Relaxed surfaces of N17V16 (P-6m2)

Miller indices refer to the conventional cell with roughly a = 2.7 Å, c = 43.1 Å. A slab's termination, or an adsorbate's site, needn't be the most stable one. Unless it was free, the lattice is the bulk crystal's, which may come from another functional.

A (0001) slab (17 N and 16 V atoms), relaxed in r2SCAN:
33
Lattice="2.7403 0 0 -1.3701 2.3731 0 0 0 56.2648" pbc="T T F"
N 0 0 7.52
V 1.37 0.791 8.412
N 0 1.582 9.833
V 1.37 0.791 11.081
N 0 1.582 12.379
V 0 0 13.663
N 0 1.582 14.981
V 0 0 16.29
N 0 1.582 17.608
V 0 0 18.923
N 0 1.582 20.238
V 0 0 21.554
N 0 1.582 22.869
V 0 0 24.185
N 0 1.582 25.501
V 0 0 26.817
N 0 1.582 28.132
V 0 0 29.448
N 0 1.582 30.764
V 0 0 32.08
N 0 1.582 33.396
V 0 0 34.711
N 0 1.582 36.027
V 0 0 37.342
N 0 1.582 38.657
V 0 0 39.975
N 0 1.582 41.284
V 0 0 42.602
N 0 1.582 43.886
V 1.37 0.791 45.184
N 0 1.582 46.431
V 1.37 0.791 47.853
N 0 0 48.745

A (10-10) slab (85 N and 80 V atoms), relaxed in r2SCAN with the first 66 atoms held:
165
Lattice="2.7403 0 0 0 43.0653 0 0 0 26.4257" pbc="T T F"
V 1.37 1.876 11.235
V 1.37 4.489 11.235
V 1.37 38.576 11.235
V 1.37 41.19 11.235
N 0 0.68 12.026
V 0 7.067 12.026
V 0 9.694 12.026
V 0 12.326 12.026
V 0 14.956 12.026
V 0 17.587 12.026
V 0 20.217 12.026
V 0 22.848 12.026
V 0 25.479 12.026
V 0 28.109 12.026
V 0 30.74 12.026
V 0 33.372 12.026
V 0 35.998 12.026
N 0 42.385 12.026
N 1.37 3.209 12.817
N 1.37 5.786 12.817
N 1.37 8.386 12.817
N 1.37 11.011 12.817
N 1.37 13.64 12.817
N 1.37 16.271 12.817
N 1.37 18.902 12.817
N 1.37 21.533 12.817
N 1.37 24.163 12.817
N 1.37 26.794 12.817
N 1.37 29.425 12.817
N 1.37 32.054 12.817
N 1.37 34.68 12.817
N 1.37 37.279 12.817
N 1.37 39.856 12.817
V 0 1.876 13.608
V 0 4.489 13.608
V 0 38.576 13.608
V 0 41.19 13.608
N 1.37 0.68 14.399
V 1.37 7.067 14.399
V 1.37 9.694 14.399
V 1.37 12.326 14.399
V 1.37 14.956 14.399
V 1.37 17.587 14.399
V 1.37 20.217 14.399
V 1.37 22.848 14.399
V 1.37 25.479 14.399
V 1.37 28.109 14.399
V 1.37 30.74 14.399
V 1.37 33.372 14.399
V 1.37 35.998 14.399
N 1.37 42.385 14.399
N 0 3.209 15.19
N 0 5.786 15.19
N 0 8.386 15.19
N 0 11.011 15.19
N 0 13.64 15.19
N 0 16.271 15.19
N 0 18.902 15.19
N 0 21.533 15.19
N 0 24.163 15.19
N 0 26.794 15.19
N 0 29.425 15.19
N 0 32.054 15.19
N 0 34.68 15.19
N 0 37.279 15.19
N 0 39.856 15.19
V 0 7.038 7.426
V 0 9.689 7.37
V 0 12.333 7.363
V 0 14.952 7.361
V 0 17.59 7.36
V 0 20.215 7.36
V 0 22.85 7.36
V 0 25.475 7.36
V 0 28.113 7.361
V 0 30.732 7.363
V 0 33.377 7.37
V 0 36.027 7.426
N 1.37 5.799 7.984
N 1.37 8.397 8.047
N 1.37 11.01 8.038
N 1.37 13.642 8.048
N 1.37 16.272 8.037
N 1.37 18.902 8.043
N 1.37 21.533 8.037
N 1.37 24.163 8.043
N 1.37 26.793 8.037
N 1.37 29.424 8.048
N 1.37 32.056 8.038
N 1.37 34.668 8.047
N 1.37 37.266 7.984
N 1.37 3.185 8.212
N 1.37 39.88 8.212
V 0 4.517 8.791
V 0 38.548 8.791
V 0 2.022 8.942
V 0 41.044 8.942
N 1.37 0.665 9.384
N 1.37 42.401 9.384
V 1.37 7.07 9.662
V 1.37 9.698 9.668
V 1.37 12.329 9.661
V 1.37 14.957 9.662
V 1.37 17.587 9.661
V 1.37 20.217 9.661
V 1.37 22.848 9.661
V 1.37 25.478 9.661
V 1.37 28.108 9.662
V 1.37 30.737 9.661
V 1.37 33.367 9.668
V 1.37 35.996 9.662
N 0 5.78 10.411
N 0 11.013 10.449
N 0 13.642 10.449
N 0 16.272 10.447
N 0 18.902 10.448
N 0 21.533 10.447
N 0 24.163 10.448
N 0 26.793 10.447
N 0 29.424 10.449
N 0 32.053 10.449
N 0 37.285 10.411
N 0 3.199 10.459
N 0 8.39 10.451
N 0 34.676 10.451
N 0 39.866 10.459
V 1.37 1.882 16.027
V 1.37 4.496 15.978
V 1.37 38.57 15.978
V 1.37 41.183 16.027
N 0 0.692 16.809
V 0 7.125 16.825
V 0 9.735 16.806
V 0 12.353 16.815
V 0 14.972 16.819
V 0 17.595 16.821
V 0 20.22 16.822
V 0 22.845 16.822
V 0 25.47 16.821
V 0 28.093 16.819
V 0 30.712 16.815
V 0 33.33 16.806
V 0 35.94 16.825
N 0 42.373 16.809
N 1.37 8.354 17.411
N 1.37 10.997 17.407
N 1.37 13.636 17.409
N 1.37 16.271 17.408
N 1.37 18.902 17.408
N 1.37 21.533 17.408
N 1.37 24.163 17.408
N 1.37 26.794 17.408
N 1.37 29.429 17.409
N 1.37 32.069 17.407
N 1.37 34.711 17.411
N 1.37 5.764 17.623
N 1.37 37.302 17.623
N 1.37 3.199 17.699
N 1.37 39.866 17.699
V 0 4.525 18.215
V 0 38.541 18.215
V 0 1.807 18.4
V 0 41.258 18.4
N 1.37 0.642 19.115
N 1.37 42.424 19.115

A (10-11) slab (85 N and 80 V atoms), relaxed in r2SCAN with the first 74 atoms held:
165
Lattice="2.7403 0 0 1.3701 43.1306 0 0 0 28.351" pbc="T T F"
N 2.74 26.579 11.525
N 1.37 42.19 11.593
N 2.74 0.418 11.668
N 2.74 29.206 11.67
N 2.74 31.832 11.814
V 2.74 6.796 12.019
N 2.74 34.453 11.959
N 2.74 37.048 12.102
V 2.74 9.418 12.164
N 2.74 39.621 12.243
V 2.74 12.046 12.308
V 2.74 14.672 12.453
N 1.37 2.9 12.597
V 2.74 17.299 12.598
N 1.37 5.473 12.738
V 2.74 19.926 12.743
N 1.37 8.068 12.881
V 2.74 22.552 12.887
N 1.37 10.69 13.026
V 2.74 25.179 13.032
V 1.37 38.3 12.963
V 1.37 40.91 13.107
N 1.37 13.315 13.171
V 2.74 27.806 13.177
V 2.74 1.525 13.313
N 1.37 15.942 13.315
V 2.74 30.432 13.322
V 2.74 4.134 13.457
N 1.37 18.569 13.46
V 2.74 33.06 13.466
N 1.37 21.195 13.605
V 2.74 35.682 13.611
N 1.37 23.822 13.75
N 1.37 26.449 13.894
N 1.37 0.287 14.037
N 1.37 29.076 14.039
N 2.74 42.06 13.962
N 1.37 31.701 14.184
N 1.37 34.323 14.328
V 1.37 6.665 14.389
V 1.37 9.287 14.533
N 1.37 36.918 14.471
N 1.37 39.491 14.613
V 1.37 11.915 14.678
V 1.37 14.542 14.823
N 2.74 2.769 14.966
V 1.37 17.168 14.967
N 2.74 5.342 15.108
V 1.37 19.795 15.112
N 2.74 7.938 15.251
V 1.37 22.422 15.257
V 2.74 38.17 15.332
N 2.74 10.559 15.395
V 1.37 25.048 15.402
N 2.74 13.184 15.54
V 1.37 27.675 15.546
V 2.74 40.779 15.476
V 1.37 1.394 15.683
N 2.74 15.811 15.685
V 1.37 30.301 15.691
V 1.37 4.003 15.826
N 2.74 18.438 15.83
V 1.37 32.93 15.836
N 2.74 21.065 15.974
V 1.37 35.552 15.98
N 2.74 23.692 16.119
N 2.74 26.318 16.264
N 1.37 41.929 16.332
N 2.74 0.157 16.407
N 2.74 28.945 16.409
N 2.74 31.57 16.553
N 2.74 34.192 16.698
V 2.74 6.534 16.758
N 2.74 36.787 16.841
V 2.74 7.063 7.418
V 2.74 9.692 7.514
V 2.74 12.325 7.653
V 2.74 14.936 7.795
N 1.37 3.226 7.902
N 1.37 5.798 7.904
V 2.74 17.564 7.939
N 1.37 8.369 8.124
V 2.74 20.185 8.084
V 2.74 22.814 8.229
N 1.37 10.969 8.257
N 1.37 13.59 8.41
V 2.74 25.437 8.372
N 1.37 16.213 8.546
V 2.74 28.07 8.517
V 2.74 1.968 8.576
V 2.74 4.459 8.616
N 1.37 18.837 8.692
V 2.74 30.69 8.663
N 1.37 21.462 8.834
V 2.74 33.336 8.818
N 1.37 24.088 8.98
V 2.74 35.989 9.031
N 1.37 26.715 9.12
N 1.37 0.842 9.151
N 1.37 29.343 9.272
N 1.37 31.976 9.408
N 1.37 34.592 9.564
V 1.37 6.949 9.654
N 1.37 37.197 9.663
V 1.37 9.566 9.811
V 1.37 12.188 9.948
N 1.37 39.811 10.024
V 1.37 14.81 10.094
N 2.74 3.042 10.201
V 1.37 17.433 10.237
N 2.74 5.615 10.327
V 1.37 20.059 10.381
N 2.74 8.213 10.52
V 1.37 22.684 10.526
V 2.74 38.453 10.532
N 2.74 10.829 10.662
V 1.37 25.311 10.669
N 2.74 13.452 10.807
V 1.37 27.937 10.814
V 2.74 40.934 10.811
V 1.37 1.624 10.903
N 2.74 16.077 10.95
V 1.37 30.563 10.957
V 1.37 4.281 11.067
N 2.74 18.702 11.094
V 1.37 33.191 11.108
N 2.74 21.328 11.239
V 1.37 35.818 11.258
N 2.74 23.954 11.383
V 2.74 9.161 16.933
N 2.74 39.377 16.99
V 2.74 11.788 17.092
V 2.74 14.411 17.24
N 1.37 7.738 17.437
V 2.74 17.035 17.386
N 1.37 2.581 17.459
N 1.37 5.143 17.523
V 2.74 19.66 17.531
N 1.37 10.396 17.606
V 2.74 22.283 17.676
V 1.37 38.031 17.697
N 1.37 13.043 17.753
V 2.74 24.905 17.82
N 1.37 15.68 17.898
V 1.37 40.619 17.88
V 2.74 3.866 18.048
N 1.37 18.311 18.044
V 2.74 27.524 17.962
V 2.74 1.14 18.102
V 2.74 30.14 18.102
N 1.37 20.939 18.188
V 2.74 32.753 18.238
N 1.37 23.567 18.333
V 2.74 35.36 18.402
N 1.37 26.195 18.478
N 1.37 28.825 18.623
N 2.74 43.113 18.725
N 1.37 31.459 18.767
N 2.74 41.784 18.812
N 1.37 34.095 18.918
N 1.37 36.663 19.269
N 1.37 39.225 19.416
V 2.74 37.874 19.896
V 2.74 40.661 20.418
N 1.37 41.205 21.34

A (10-12) slab (85 N and 80 V atoms), relaxed in r2SCAN with the first 69 atoms held:
165
Lattice="2.7403 0 0 0 43.3261 0 0 0 28.0913" pbc="T T F"
N 0 18.441 11.722
V 1.37 25.065 11.656
N 1.37 39.529 11.658
V 1.37 27.68 11.944
V 0 6.505 11.998
N 0 21.056 12.01
V 1.37 30.295 12.232
V 0 9.115 12.285
N 0 23.671 12.298
V 0 38.171 12.304
N 1.37 2.583 12.361
V 1.37 32.911 12.52
N 1.37 5.145 12.644
V 0 11.731 12.574
N 0 26.286 12.586
V 0 40.768 12.591
V 1.37 35.521 12.808
N 1.37 7.728 12.928
V 0 14.346 12.862
N 0 28.901 12.874
V 0 1.171 13.002
N 1.37 10.338 13.216
V 0 16.961 13.15
N 0 31.515 13.162
V 0 3.769 13.288
V 0 19.576 13.438
N 1.37 12.952 13.504
N 0 34.124 13.45
N 1.37 41.87 13.508
V 0 22.19 13.726
N 0 36.708 13.735
N 1.37 43.222 13.657
N 1.37 15.567 13.792
V 0 24.805 14.015
N 0 39.269 14.017
N 1.37 18.182 14.08
V 0 27.42 14.303
V 1.37 6.245 14.357
N 1.37 20.796 14.369
V 1.37 8.855 14.644
V 0 30.035 14.591
N 0 2.323 14.72
N 1.37 23.411 14.657
V 1.37 37.911 14.663
V 1.37 11.471 14.933
N 1.37 26.026 14.945
V 0 32.651 14.879
V 1.37 40.508 14.949
N 0 4.885 15.003
V 1.37 14.086 15.221
N 1.37 28.641 15.233
V 0 35.261 15.167
N 0 7.469 15.287
V 1.37 0.911 15.36
V 1.37 16.701 15.509
N 1.37 31.255 15.521
V 1.37 3.509 15.647
N 0 10.078 15.575
V 1.37 19.316 15.797
N 1.37 33.864 15.809
N 0 12.692 15.863
N 0 41.61 15.867
N 0 42.962 16.016
V 1.37 21.93 16.085
N 1.37 36.448 16.094
N 0 15.307 16.151
N 0 17.922 16.439
V 1.37 24.545 16.373
N 1.37 39.009 16.376
V 0 7.021 7.419
N 1.37 3.161 7.694
V 0 9.641 7.658
N 1.37 5.731 7.834
V 0 12.263 7.94
N 1.37 8.286 8.195
V 0 14.862 8.225
V 0 1.868 8.298
V 0 4.354 8.472
N 1.37 10.876 8.469
V 0 17.477 8.511
N 1.37 0.709 8.807
N 1.37 13.485 8.765
V 0 20.089 8.799
N 1.37 16.096 9.044
V 0 22.702 9.086
N 1.37 18.708 9.331
V 0 25.319 9.371
N 0 39.717 9.47
V 1.37 6.785 9.645
N 1.37 21.321 9.619
V 0 27.932 9.659
V 1.37 9.39 9.945
N 1.37 23.936 9.903
V 0 30.554 9.949
N 0 2.852 9.977
V 1.37 38.488 9.965
N 0 5.415 10.243
V 1.37 12.001 10.225
N 1.37 26.551 10.192
V 0 33.169 10.237
V 1.37 40.93 10.261
V 1.37 14.611 10.513
N 1.37 29.168 10.473
V 0 35.858 10.54
V 1.37 1.396 10.605
N 0 8 10.578
V 1.37 17.223 10.798
N 1.37 31.786 10.776
V 1.37 4.043 10.909
N 0 10.606 10.864
N 1.37 34.405 10.992
V 1.37 19.836 11.086
N 0 42.121 11.08
N 0 13.217 11.151
N 0 0.134 11.279
N 1.37 37.001 11.323
N 0 15.83 11.438
V 1.37 22.451 11.374
N 0 20.539 16.711
V 1.37 27.164 16.66
V 0 6.025 16.777
V 1.37 29.778 16.948
V 0 8.626 17.041
N 0 23.155 16.999
V 0 37.653 17.016
N 1.37 1.994 17.204
V 1.37 32.391 17.233
V 0 11.232 17.337
N 0 25.773 17.287
V 0 40.206 17.319
N 1.37 4.562 17.422
N 1.37 7.179 17.49
V 1.37 34.984 17.493
V 0 13.837 17.628
N 0 28.391 17.577
V 0 0.506 17.765
N 1.37 9.815 17.776
V 0 3.251 17.859
V 0 16.447 17.918
N 0 31.004 17.862
N 1.37 12.442 18.066
N 0 33.598 18.146
V 0 19.059 18.203
N 1.37 42.634 18.322
N 1.37 15.064 18.355
N 0 36.159 18.406
N 1.37 41.296 18.351
V 0 21.673 18.487
N 1.37 17.683 18.643
V 0 24.289 18.775
N 1.37 20.302 18.923
N 0 38.68 18.867
V 0 26.906 19.061
N 1.37 22.92 19.211
V 0 29.524 19.347
V 1.37 37.218 19.368
N 1.37 25.541 19.498
V 0 32.15 19.637
N 1.37 28.168 19.788
V 0 34.772 19.936
V 1.37 40.059 19.871
N 1.37 30.805 20.077
N 1.37 33.446 20.385
N 1.37 36.048 20.672
N 0 40.478 20.863

A (10-11) slab (85 N and 80 V atoms), relaxed in r2SCAN with the first 61 atoms held:
165
Lattice="2.7403 0 0 1.3701 43.1306 0 0 0 26.4903" pbc="T T F"
V 1.37 4.264 11.087
N 2.74 18.699 11.091
V 1.37 33.191 11.097
N 2.74 21.326 11.235
V 1.37 35.813 11.241
N 2.74 23.953 11.38
N 2.74 26.579 11.525
N 1.37 42.19 11.593
N 2.74 0.418 11.668
N 2.74 29.206 11.67
N 2.74 31.832 11.814
V 2.74 6.796 12.019
N 2.74 34.453 11.959
N 2.74 37.048 12.102
V 2.74 9.418 12.164
N 2.74 39.621 12.243
V 2.74 12.046 12.308
V 2.74 14.672 12.453
N 1.37 2.9 12.597
V 2.74 17.299 12.598
N 1.37 5.473 12.738
V 2.74 19.926 12.743
N 1.37 8.068 12.881
V 2.74 22.552 12.887
N 1.37 10.69 13.026
V 2.74 25.179 13.032
V 1.37 38.3 12.963
V 1.37 40.91 13.107
N 1.37 13.315 13.171
V 2.74 27.806 13.177
V 2.74 1.525 13.313
N 1.37 15.942 13.315
V 2.74 30.432 13.322
V 2.74 4.134 13.457
N 1.37 18.569 13.46
V 2.74 33.06 13.466
N 1.37 21.195 13.605
V 2.74 35.682 13.611
N 1.37 23.822 13.75
N 1.37 26.449 13.894
N 1.37 0.287 14.037
N 1.37 29.076 14.039
N 2.74 42.06 13.962
N 1.37 31.701 14.184
N 1.37 34.323 14.328
V 1.37 6.665 14.389
V 1.37 9.287 14.533
N 1.37 36.918 14.471
N 1.37 39.491 14.613
V 1.37 11.915 14.678
V 1.37 14.542 14.823
N 2.74 2.769 14.966
V 1.37 17.168 14.967
N 2.74 5.342 15.108
V 1.37 19.795 15.112
N 2.74 7.938 15.251
V 1.37 22.422 15.257
V 2.74 38.17 15.332
N 2.74 10.559 15.395
V 1.37 25.048 15.402
V 2.74 40.779 15.476
V 2.74 7.021 7.423
V 2.74 9.671 7.515
V 2.74 12.31 7.653
N 2.74 39.724 7.668
V 2.74 14.927 7.795
N 1.37 5.756 7.912
V 2.74 17.556 7.938
N 1.37 3.143 7.992
N 1.37 8.344 8.119
V 2.74 20.182 8.082
V 2.74 22.808 8.227
V 1.37 38.537 8.242
N 1.37 10.952 8.255
N 1.37 13.579 8.408
V 2.74 25.437 8.371
V 1.37 41.005 8.403
N 1.37 16.205 8.544
V 2.74 28.058 8.517
V 2.74 4.426 8.645
V 2.74 1.916 8.657
N 1.37 18.832 8.689
V 2.74 30.692 8.663
N 1.37 21.458 8.833
V 2.74 33.309 8.802
N 2.74 42.336 8.809
N 1.37 0.529 8.897
N 1.37 24.085 8.976
V 2.74 36.019 8.951
N 1.37 26.711 9.126
N 1.37 29.338 9.26
N 1.37 31.964 9.423
N 1.37 34.586 9.475
V 1.37 6.929 9.657
N 1.37 37.183 9.705
V 1.37 9.553 9.81
V 1.37 12.179 9.947
N 1.37 39.731 9.87
V 1.37 14.804 10.093
N 2.74 3.027 10.24
V 1.37 17.429 10.235
N 2.74 5.6 10.336
V 1.37 20.056 10.379
N 2.74 8.202 10.519
V 1.37 22.682 10.524
V 2.74 38.398 10.61
N 2.74 10.822 10.661
V 1.37 25.309 10.669
V 2.74 41.034 10.723
N 2.74 13.447 10.806
V 1.37 27.935 10.814
V 1.37 1.648 10.901
N 2.74 16.073 10.949
V 1.37 30.562 10.958
N 2.74 13.183 15.524
V 1.37 27.679 15.545
V 1.37 1.395 15.724
N 2.74 15.812 15.668
V 1.37 30.305 15.689
V 1.37 4.011 15.825
N 2.74 18.439 15.813
V 1.37 32.931 15.832
N 2.74 21.067 15.958
V 1.37 35.539 15.951
N 2.74 23.695 16.102
N 2.74 26.324 16.246
N 2.74 0.164 16.442
N 2.74 28.954 16.392
N 1.37 41.906 16.366
N 2.74 31.58 16.535
N 2.74 34.189 16.675
V 2.74 6.591 16.812
N 2.74 36.766 16.801
V 2.74 9.198 16.939
V 2.74 11.812 17.087
V 2.74 14.428 17.232
N 2.74 39.323 17.24
V 2.74 17.048 17.379
N 1.37 2.618 17.486
N 1.37 5.187 17.533
N 1.37 7.785 17.466
V 2.74 19.671 17.524
N 1.37 10.426 17.607
N 1.37 13.063 17.746
V 2.74 22.296 17.669
V 1.37 37.872 17.712
V 2.74 24.924 17.813
N 1.37 15.693 17.889
V 1.37 40.697 17.873
N 1.37 18.321 18.034
V 2.74 27.552 17.956
V 2.74 1.188 18.09
V 2.74 3.917 18.057
V 2.74 30.183 18.098
N 1.37 20.95 18.179
V 2.74 32.819 18.242
N 1.37 23.58 18.324
V 2.74 35.455 18.401
N 1.37 26.214 18.467
N 1.37 28.853 18.613
N 2.74 41.834 18.656
N 2.74 43.111 18.735
N 1.37 31.501 18.757
N 1.37 34.154 18.92
N 1.37 36.765 19.073

A (10-13) slab (85 N and 80 V atoms), relaxed in r2SCAN with the first 90 atoms held:
165
Lattice="2.7403 0 0 1.3701 43.6498 0 0 0 29.2052" pbc="T T F"
V 2.74 6.199 11.534
V 2.74 35.516 11.57
V 1.37 40.767 11.637
N 1.37 2.263 11.686
N 1.37 31.496 11.708
V 1.37 22.155 11.767
N 2.74 18.133 11.904
V 2.74 8.79 11.963
N 1.37 4.806 12.106
N 1.37 34.086 12.136
V 2.74 0.818 12.249
V 1.37 24.75 12.196
N 2.74 20.728 12.333
V 2.74 11.386 12.392
N 1.37 7.37 12.53
V 1.37 27.346 12.625
N 1.37 36.651 12.56
N 2.74 41.817 12.612
V 2.74 3.397 12.675
V 2.74 13.982 12.821
N 2.74 23.324 12.762
N 2.74 43.16 12.834
N 1.37 9.96 12.958
N 1.37 39.193 12.98
V 1.37 29.941 13.054
N 2.74 25.919 13.191
V 2.74 16.577 13.25
N 1.37 12.555 13.387
V 1.37 32.538 13.483
N 2.74 28.515 13.62
V 2.74 37.802 13.552
V 2.74 19.173 13.679
N 1.37 15.15 13.816
V 1.37 5.812 13.876
V 1.37 35.129 13.912
N 2.74 1.876 14.027
N 2.74 31.109 14.049
V 2.74 40.38 13.978
V 2.74 21.768 14.108
N 1.37 17.746 14.245
V 1.37 8.403 14.304
N 2.74 4.419 14.447
V 2.74 24.363 14.537
N 2.74 33.699 14.477
V 1.37 0.431 14.59
V 1.37 10.999 14.733
N 1.37 20.341 14.674
N 2.74 6.983 14.871
N 2.74 36.264 14.901
V 1.37 3.01 15.016
V 2.74 26.959 14.966
N 1.37 41.43 14.953
N 1.37 22.937 15.103
V 1.37 13.595 15.162
N 1.37 42.773 15.175
N 2.74 9.573 15.299
N 2.74 38.806 15.321
V 2.74 29.554 15.395
N 1.37 25.532 15.532
V 1.37 16.19 15.591
N 2.74 12.167 15.728
V 2.74 32.151 15.825
V 1.37 37.415 15.893
V 1.37 18.786 16.021
N 1.37 28.128 15.961
V 2.74 5.425 16.217
N 2.74 14.763 16.157
V 2.74 34.742 16.253
V 1.37 39.993 16.319
N 1.37 1.489 16.368
V 1.37 21.381 16.45
N 1.37 30.722 16.39
V 2.74 8.015 16.645
N 2.74 17.359 16.586
N 1.37 4.032 16.789
N 1.37 33.312 16.819
V 2.74 0.044 16.931
V 1.37 23.976 16.879
N 2.74 19.954 17.016
V 2.74 10.612 17.075
N 1.37 6.596 17.213
N 1.37 35.877 17.242
V 1.37 26.572 17.308
N 2.74 41.043 17.295
V 2.74 2.622 17.357
N 2.74 22.55 17.445
V 2.74 13.208 17.504
N 2.74 42.386 17.517
N 1.37 9.186 17.641
N 1.37 38.419 17.663
V 2.74 9.356 7.473
V 2.74 12.088 7.8
N 1.37 8.102 7.945
N 1.37 10.689 8.196
V 2.74 14.718 8.213
V 2.74 17.319 8.643
N 1.37 13.3 8.67
N 1.37 15.909 9.1
V 2.74 19.927 9.072
V 1.37 6.606 9.248
N 2.74 2.639 9.479
N 1.37 18.515 9.523
V 2.74 22.523 9.498
V 2.74 40.977 9.538
N 2.74 5.272 9.683
V 1.37 9.17 9.661
V 2.74 25.127 9.927
N 1.37 42.272 9.894
V 1.37 1.347 9.994
N 1.37 21.115 9.957
V 1.37 11.764 10.059
N 1.37 43.583 10.113
N 2.74 7.751 10.24
V 1.37 3.845 10.266
N 1.37 23.715 10.38
V 2.74 27.718 10.357
V 1.37 14.358 10.484
N 2.74 10.352 10.623
N 2.74 39.489 10.643
N 1.37 26.312 10.817
V 2.74 30.324 10.799
V 1.37 16.956 10.913
N 2.74 12.936 11.049
N 1.37 28.911 11.233
V 2.74 32.924 11.228
V 1.37 19.556 11.342
V 1.37 38.178 11.274
N 2.74 15.532 11.475
V 1.37 29.168 17.736
N 1.37 11.794 17.86
N 2.74 25.15 17.858
V 2.74 15.794 17.982
V 1.37 31.759 18.16
V 2.74 37.015 18.206
N 1.37 14.393 18.329
N 2.74 27.748 18.289
V 1.37 4.971 18.415
V 2.74 18.393 18.414
V 1.37 34.327 18.558
N 2.74 30.339 18.713
N 1.37 16.995 18.775
V 2.74 20.992 18.843
V 2.74 39.507 18.845
N 2.74 1.084 18.921
N 2.74 32.906 19.135
N 2.74 3.77 19.203
N 1.37 19.596 19.204
V 2.74 43.23 19.25
V 2.74 23.593 19.269
N 2.74 35.431 19.504
V 1.37 2.397 19.56
N 1.37 22.198 19.633
N 1.37 40.671 19.611
V 2.74 26.198 19.696
N 1.37 41.928 19.754
N 1.37 24.804 20.056
V 2.74 28.805 20.124
N 2.74 37.862 20.061
N 1.37 27.414 20.487
V 1.37 36.516 20.45
V 2.74 31.423 20.563
N 1.37 30.035 20.917
V 2.74 34.05 21.004
N 1.37 32.653 21.374
N 1.37 35.242 21.758

A (10-12) slab (85 N and 80 V atoms), relaxed in r2SCAN with the first 69 atoms held:
165
Lattice="2.7403 0 0 0 43.3261 0 0 0 28.0913" pbc="T T F"
N 0 18.441 11.722
V 1.37 25.065 11.656
N 1.37 39.529 11.658
V 1.37 27.68 11.944
V 0 6.505 11.998
N 0 21.056 12.01
V 1.37 30.295 12.232
V 0 9.115 12.285
N 0 23.671 12.298
V 0 38.171 12.304
N 1.37 2.583 12.361
V 1.37 32.911 12.52
N 1.37 5.145 12.644
V 0 11.731 12.574
N 0 26.286 12.586
V 0 40.768 12.591
V 1.37 35.521 12.808
N 1.37 7.728 12.928
V 0 14.346 12.862
N 0 28.901 12.874
V 0 1.171 13.002
N 1.37 10.338 13.216
V 0 16.961 13.15
N 0 31.515 13.162
V 0 3.769 13.288
V 0 19.576 13.438
N 1.37 12.952 13.504
N 0 34.124 13.45
N 1.37 41.87 13.508
V 0 22.19 13.726
N 0 36.708 13.735
N 1.37 43.222 13.657
N 1.37 15.567 13.792
V 0 24.805 14.015
N 0 39.269 14.017
N 1.37 18.182 14.08
V 0 27.42 14.303
V 1.37 6.245 14.357
N 1.37 20.796 14.369
V 1.37 8.855 14.644
V 0 30.035 14.591
N 0 2.323 14.72
N 1.37 23.411 14.657
V 1.37 37.911 14.663
V 1.37 11.471 14.933
N 1.37 26.026 14.945
V 0 32.651 14.879
V 1.37 40.508 14.949
N 0 4.885 15.003
V 1.37 14.086 15.221
N 1.37 28.641 15.233
V 0 35.261 15.167
N 0 7.469 15.287
V 1.37 0.911 15.36
V 1.37 16.701 15.509
N 1.37 31.255 15.521
V 1.37 3.509 15.647
N 0 10.078 15.575
V 1.37 19.316 15.797
N 1.37 33.864 15.809
N 0 12.692 15.863
N 0 41.61 15.867
N 0 42.962 16.016
V 1.37 21.93 16.085
N 1.37 36.448 16.094
N 0 15.307 16.151
N 0 17.922 16.439
V 1.37 24.545 16.373
N 1.37 39.009 16.376
V 0 6.967 7.424
V 0 9.615 7.657
N 1.37 3.036 7.769
N 1.37 5.67 7.847
V 0 12.245 7.939
N 1.37 8.254 8.184
V 0 14.851 8.224
V 0 1.823 8.31
V 0 4.311 8.508
N 1.37 10.855 8.465
V 0 17.473 8.511
N 1.37 0.363 8.589
N 1.37 13.472 8.763
V 0 20.085 8.798
N 1.37 42.472 8.777
N 1.37 16.089 9.04
V 0 22.702 9.086
N 1.37 18.704 9.332
V 0 25.317 9.37
N 0 39.685 9.391
V 1.37 6.762 9.648
N 1.37 21.32 9.616
V 0 27.934 9.659
V 1.37 9.375 9.941
N 1.37 23.935 9.904
V 0 30.554 9.949
V 1.37 41.095 9.893
N 0 2.797 9.999
V 1.37 38.544 9.966
N 0 5.397 10.247
V 1.37 11.991 10.223
N 1.37 26.551 10.19
V 0 33.178 10.236
V 1.37 14.605 10.512
N 1.37 29.169 10.476
V 0 35.871 10.533
N 0 7.989 10.576
V 1.37 1.413 10.722
V 1.37 17.22 10.798
N 1.37 31.79 10.771
V 1.37 4.032 10.912
N 0 10.597 10.861
N 1.37 34.414 10.995
N 0 13.211 11.15
V 1.37 19.835 11.085
N 0 42.058 11.076
N 0 0.09 11.247
N 1.37 37.009 11.319
N 0 15.826 11.436
V 1.37 22.45 11.373
N 0 20.537 16.71
V 1.37 27.156 16.656
V 0 6.026 16.777
V 1.37 29.766 16.942
V 0 8.627 17.041
N 0 23.152 16.998
V 0 37.646 17.016
N 1.37 2.003 17.197
V 1.37 32.383 17.231
V 0 11.231 17.336
N 0 25.766 17.285
V 0 40.259 17.274
N 1.37 4.569 17.423
N 1.37 7.182 17.491
V 1.37 34.994 17.52
V 0 13.835 17.627
N 0 28.378 17.571
V 0 0.529 17.761
N 1.37 9.815 17.776
V 0 3.261 17.86
V 0 16.443 17.917
N 0 30.99 17.855
N 1.37 12.441 18.067
V 0 19.052 18.201
N 0 33.588 18.15
N 1.37 15.062 18.355
N 1.37 41.333 18.408
N 1.37 42.661 18.353
V 0 21.661 18.485
N 0 36.178 18.481
N 1.37 17.678 18.643
V 0 24.269 18.772
N 1.37 20.293 18.923
V 0 26.874 19.054
N 1.37 22.905 19.21
V 0 29.473 19.336
N 1.37 25.517 19.496
V 1.37 39.745 19.486
V 0 32.071 19.62
V 1.37 37.065 19.64
N 1.37 28.128 19.782
N 0 38.499 19.83
V 0 34.646 19.957
N 1.37 30.739 20.067
N 1.37 33.335 20.379
N 1.37 35.835 20.836
